Relaxed structures: I41/amd TaBO4(100) on P-4m2 InGaP2(100) [zincblende (110)]

2 cells of TaBO4(100) on 3 of InGaP2(100), with [001] along [001]; the film is strained by +4.1% and −3.6% in the plane and −0.8% along its normal. The learned potential PET-MAD placed the film on the substrate, for up to three pairs of terminations. DFT then relaxed up to 6 Å on each side of the interface, with the rest of the substrate held and the rest of the film rigid, and the same atoms of each slab alone.

The strained slab of I41/amd TaBO4(100) alone (24 B, 96 O and 24 Ta atoms), relaxed in r2SCAN+rVV10:
144
Lattice="0 5.7092 0 -11.954 0 0 0 0 30.72" pbc="T T F"
O -1.709 0.722 6.537
O -7.686 0.575 6.641
O -10.653 1.378 6.641
O -4.72 1.379 6.641
B -1.709 1.989 6.966
O -2.774 2.872 7.222
O -0.643 2.874 7.217
O -8.741 2.734 7.535
O -6.632 2.733 7.539
O -3.642 5.007 7.548
B -10.669 0.311 7.574
B -4.702 0.312 7.573
B -7.687 1.641 7.561
O -9.624 4.928 7.558
O -5.75 4.929 7.561
O -11.732 5.009 7.553
Ta -10.673 3.015 7.741
Ta -4.699 3.015 7.741
Ta -7.687 4.633 7.752
Ta -1.71 4.814 7.772
O -7.689 0.737 8.845
O -10.686 1.218 8.836
O -4.68 1.217 8.836
O -1.714 0.599 8.96
O -1.709 3.982 9.633
O -10.697 3.484 9.667
O -4.678 3.485 9.667
O -7.686 4.112 9.669
Ta -7.687 0.244 10.793
Ta -1.71 0.157 10.815
Ta -10.686 1.63 10.801
Ta -4.686 1.63 10.8
O -8.774 2.113 10.791
O -6.6 2.106 10.785
O -2.798 2.078 10.823
O -0.623 2.07 10.818
B -7.683 3.099 10.797
B -1.706 3.054 10.781
B -10.676 4.473 10.8
B -4.703 4.473 10.8
O -3.626 5.447 10.804
O -11.745 5.455 10.797
O -9.585 5.467 10.785
O -5.786 5.474 10.779
O -10.691 3.5 11.902
O -4.714 3.5 11.902
O -7.671 4.052 11.901
O -1.694 4.052 11.901
O -7.695 0.645 12.758
O -1.718 0.645 12.758
O -10.665 1.199 12.758
O -4.688 1.199 12.758
B -10.674 0.229 13.868
B -4.697 0.229 13.868
B -7.687 1.616 13.868
B -1.71 1.616 13.868
O -8.76 2.619 13.865
O -6.599 2.615 13.87
O -2.783 2.619 13.865
O -0.622 2.615 13.87
Ta -10.674 3.067 13.869
Ta -4.697 3.067 13.869
Ta -7.688 4.486 13.869
Ta -1.711 4.486 13.869
O -11.761 4.936 13.873
O -9.601 4.935 13.866
O -5.784 4.936 13.873
O -3.623 4.935 13.866
O -7.702 0.645 14.978
O -1.725 0.645 14.978
O -10.659 1.198 14.977
O -4.682 1.198 14.977
O -10.684 3.5 15.834
O -4.707 3.5 15.834
O -7.677 4.053 15.834
O -1.7 4.053 15.834
Ta -7.685 0.212 16.945
Ta -1.708 0.212 16.945
Ta -10.677 1.631 16.945
Ta -4.7 1.631 16.945
O -8.773 2.082 16.949
O -6.612 2.081 16.942
O -2.796 2.082 16.949
O -0.635 2.081 16.942
B -7.685 3.083 16.944
B -1.708 3.083 16.944
B -10.676 4.47 16.944
B -4.699 4.47 16.944
O -11.749 5.473 16.941
O -9.588 5.47 16.946
O -5.772 5.473 16.941
O -3.611 5.47 16.946
O -10.691 3.5 18.054
O -4.714 3.5 18.054
O -7.671 4.052 18.054
O -1.694 4.052 18.054
O -7.695 0.645 18.91
O -1.718 0.645 18.91
O -10.665 1.199 18.91
O -4.688 1.199 18.91
B -10.672 0.23 20.014
B -4.695 0.23 20.014
B -7.689 1.613 20.015
B -1.712 1.613 20.015
O -8.768 2.611 20.012
O -6.604 2.604 20.014
O -2.791 2.611 20.012
O -0.627 2.604 20.014
Ta -10.676 3.075 20.022
Ta -4.699 3.075 20.022
Ta -7.685 4.477 20.021
Ta -1.708 4.477 20.021
O -11.757 4.948 20.016
O -9.593 4.942 20.012
O -5.78 4.948 20.016
O -3.616 4.942 20.012
O -7.69 0.624 21.136
O -1.713 0.624 21.136
O -10.673 1.22 21.135
O -4.696 1.22 21.135
O -10.675 3.535 21.959
O -4.697 3.535 21.959
O -7.688 4.014 21.959
O -1.711 4.014 21.959
Ta -7.686 0.094 23.055
Ta -1.709 0.094 23.055
Ta -10.674 1.746 23.054
Ta -4.697 1.746 23.054
O -8.744 2.03 23.267
O -6.63 2.028 23.264
O -2.767 2.03 23.267
O -0.653 2.028 23.264
B -7.686 3.093 23.264
B -1.709 3.093 23.264
B -10.676 4.457 23.266
B -4.699 4.457 23.266
O -11.731 5.524 23.264
O -9.617 5.521 23.267
O -5.754 5.524 23.264
O -3.641 5.521 23.267
O -10.677 3.395 24.18
O -4.7 3.395 24.18
O -7.685 4.157 24.178
O -1.708 4.157 24.178

The interface (24 B, 18 Ga, 18 In, 96 O, 36 P and 24 Ta atoms), relaxed in r2SCAN+rVV10:
216
Lattice="0 5.7092 0 -11.954 0 0 0 0 56" pbc="T T F"
P -9.967 3.951 7.468
P -5.983 3.951 7.468
P -1.998 3.951 7.468
In -7.976 5.305 8.034
In -3.991 5.305 8.034
In -0.006 5.305 8.034
P -7.969 1.534 9.607
P -3.984 1.534 9.607
P 0.001 1.534 9.607
Ga -9.96 2.845 9.578
Ga -5.975 2.845 9.578
Ga -1.99 2.845 9.578
P -9.962 4.134 11.607
P -5.978 4.134 11.607
P -1.993 4.134 11.607
In -7.968 5.697 11.639
In -3.984 5.697 11.639
In 0.001 5.697 11.639
P -7.969 1.548 13.608
P -3.985 1.548 13.608
P 0 1.548 13.608
Ga -9.962 2.855 13.608
Ga -5.977 2.855 13.608
Ga -1.992 2.855 13.608
In -7.969 0 15.601
In -3.985 0 15.601
In 0 0 15.601
P -9.962 4.161 15.601
P -5.977 4.161 15.601
P -1.992 4.161 15.601
P -7.969 1.548 17.593
P -3.985 1.548 17.593
P 0 1.548 17.593
Ga -9.962 2.855 17.593
Ga -5.977 2.855 17.593
Ga -1.992 2.855 17.593
In -7.969 0 19.585
In -3.985 0 19.585
In 0 0 19.585
P -9.962 4.161 19.585
P -5.977 4.161 19.585
P -1.992 4.161 19.585
P -7.969 1.548 21.578
P -3.985 1.548 21.578
P 0 1.548 21.578
Ga -9.962 2.855 21.578
Ga -5.977 2.855 21.578
Ga -1.992 2.855 21.578
In -7.969 0 23.57
In -3.985 0 23.57
In 0 0 23.57
P -9.962 4.161 23.57
P -5.977 4.161 23.57
P -1.992 4.161 23.57
Ga -5.959 2.837 25.525
Ga -1.967 2.829 25.532
P -11.939 1.527 25.588
P -7.945 1.55 25.565
P -3.978 1.536 25.583
Ga -9.96 2.841 25.559
P -1.961 4.213 27.447
P -5.952 4.135 27.515
P -9.932 4.228 27.492
In -7.951 0.009 27.57
In -3.958 5.691 27.59
In -11.922 0.027 27.651
Ga -5.985 2.708 29.36
Ga -2.01 2.974 29.411
P -11.888 1.695 29.508
P -8.066 1.453 29.598
Ga -9.884 3.126 29.558
P -3.793 1.377 29.665
O -2.584 4.094 30.944
O -8.685 4.151 30.934
O -5.606 3.595 31.019
O -11.466 3.736 30.975
O -10.511 0.016 32.022
B -11.562 4.677 32.032
O -6.663 5.651 31.979
O -0.732 5.665 32.008
Ta -2.637 0.345 32.094
Ta -8.587 0.369 32.057
Ta -11.594 1.881 32.072
O -9.651 2.233 32.097
O -1.578 2.216 32.094
B -8.59 3.278 32.087
B -2.622 3.258 32.123
B -5.621 4.602 32.072
Ta -5.588 1.804 32.191
O -7.492 2.256 32.194
O -4.527 5.589 32.163
O -3.717 2.266 32.297
O -11.604 3.715 33.198
O -5.653 3.686 33.238
O -2.584 4.248 33.199
O -8.579 4.259 33.183
O -8.583 0.803 34.052
O -2.614 0.79 34.061
O -11.605 1.379 34.054
O -5.627 1.366 34.083
O -9.679 2.797 35.137
B -11.589 0.415 35.161
B -5.609 0.391 35.2
B -8.598 1.79 35.155
B -2.627 1.79 35.162
O -7.518 2.792 35.171
O -3.708 2.792 35.152
O -1.545 2.789 35.162
Ta -11.588 3.246 35.157
Ta -5.616 3.252 35.185
Ta -8.604 4.67 35.163
Ta -2.614 4.664 35.174
O -10.506 5.117 35.156
O -6.693 5.118 35.197
O -4.528 5.112 35.181
O -0.716 5.118 35.185
O -8.615 0.828 36.276
O -2.638 0.828 36.276
O -11.572 1.38 36.276
O -5.595 1.38 36.276
O -11.597 3.682 37.133
O -5.62 3.682 37.133
O -8.59 4.236 37.132
O -2.613 4.236 37.132
Ta -8.598 0.394 38.244
Ta -2.621 0.394 38.244
Ta -11.59 1.814 38.243
Ta -5.613 1.814 38.243
O -9.686 2.264 38.247
O -7.525 2.263 38.24
O -3.709 2.264 38.247
O -1.548 2.263 38.24
B -8.598 3.266 38.243
B -2.621 3.266 38.243
B -11.589 4.652 38.243
B -5.612 4.652 38.243
O -10.501 5.652 38.245
O -6.685 5.656 38.24
O -4.524 5.652 38.245
O -0.708 5.656 38.24
O -11.604 3.682 39.353
O -5.627 3.682 39.353
O -8.584 4.234 39.352
O -2.607 4.234 39.352
O -8.608 0.827 40.209
O -2.631 0.827 40.209
O -11.578 1.381 40.209
O -5.601 1.381 40.209
B -11.587 0.411 41.319
B -5.61 0.411 41.319
B -8.6 1.798 41.319
B -2.623 1.798 41.319
O -9.673 2.801 41.316
O -7.512 2.797 41.321
O -3.696 2.801 41.316
O -1.535 2.797 41.321
Ta -11.587 3.249 41.32
Ta -5.61 3.249 41.32
Ta -8.601 4.668 41.32
Ta -2.624 4.668 41.32
O -10.514 5.118 41.317
O -6.697 5.119 41.323
O -4.537 5.118 41.317
O -0.721 5.119 41.323
O -8.615 0.828 42.429
O -2.638 0.828 42.429
O -11.572 1.38 42.428
O -5.595 1.38 42.428
O -11.597 3.682 43.285
O -5.62 3.682 43.285
O -8.59 4.236 43.285
O -2.613 4.236 43.285
Ta -8.6 0.403 44.397
Ta -2.623 0.403 44.397
Ta -11.587 1.805 44.396
Ta -5.61 1.805 44.396
O -9.681 2.276 44.391
O -7.518 2.27 44.387
O -3.704 2.276 44.391
O -1.541 2.27 44.387
B -8.596 3.267 44.389
B -2.619 3.267 44.389
B -11.591 4.65 44.39
B -5.614 4.65 44.39
O -10.506 5.641 44.388
O -6.692 5.648 44.387
O -4.529 5.641 44.388
O -0.715 5.648 44.387
O -11.592 3.661 45.511
O -5.615 3.661 45.511
O -8.597 4.257 45.51
O -2.62 4.257 45.51
O -8.599 0.863 46.334
O -2.622 0.863 46.334
O -11.59 1.342 46.334
O -5.613 1.342 46.334
Ta -11.588 3.131 47.43
Ta -5.611 3.131 47.43
Ta -8.599 4.783 47.429
Ta -2.622 4.783 47.429
B -11.588 0.42 47.639
B -5.611 0.42 47.639
B -8.6 1.785 47.641
B -2.623 1.785 47.641
O -7.542 2.849 47.642
O -1.565 2.849 47.642
O -9.656 2.851 47.638
O -3.679 2.851 47.638
O -10.531 5.065 47.639
O -6.668 5.066 47.642
O -4.554 5.065 47.639
O -0.691 5.066 47.642
O -8.602 0.722 48.555
O -2.625 0.722 48.555
O -11.586 1.485 48.553
O -5.609 1.485 48.553
